Relaxed crystal structures

Bi3Se2S2Cl (C2/m), relaxed in r2SCAN+D4:
{"group": "C2/m", "cell": {"a": 13.066, "b": 3.992, "c": 9.494, "beta": 118.24}, "sites": [["Bi", "2a", 0, 0, 0], ["Bi", "4i", 0.1955, 0, 0.7462], ["Se", "4i", 0.187, 0, 0.3245], ["S", "4i", 0.3709, 0, 0.0538], ["Cl", "2d", 0, 0.5, 0.5]]}

Bi2S3 (P63mc), relaxed in r2SCAN+D4:
{"group": "P6_3mc", "cell": {"a": 4.021, "c": 18.894}, "sites": [["Bi", "2a", 0, 0, 0.1516], ["Bi", "2b", "1/3", "2/3", 0.3492], ["S", "2b", "1/3", "2/3", 0.0763], ["S", "2b", "1/3", "2/3", 0.7504], ["S", "2a", 0, 0, 0.4246]]}

Bi2S3 (R-3m), relaxed in r2SCAN+D4:
{"group": "R-3m", "cell": {"a": 4.021, "c": 85.117}, "sites": [["Bi", "6c", 0, 0, 0.6886], ["Bi", "6c", 0, 0, 0.7554], ["Bi", "6c", 0, 0, 0.1326], ["S", "3a", 0, 0, 0], ["S", "6c", 0, 0, 0.372], ["S", "6c", 0, 0, 0.072], ["S", "6c", 0, 0, 0.444], ["S", "6c", 0, 0, 0.816]]}

BiSCl (Pnma), relaxed in r2SCAN+D4:
{"group": "Pnma", "cell": {"a": 7.835, "b": 3.995, "c": 10.001}, "sites": [["Bi", "4c", 0.1364, 0.25, 0.1339], ["S", "4c", 0.822, 0.25, 0.0469], ["Cl", "4c", 0.5193, 0.25, 0.8063]]}
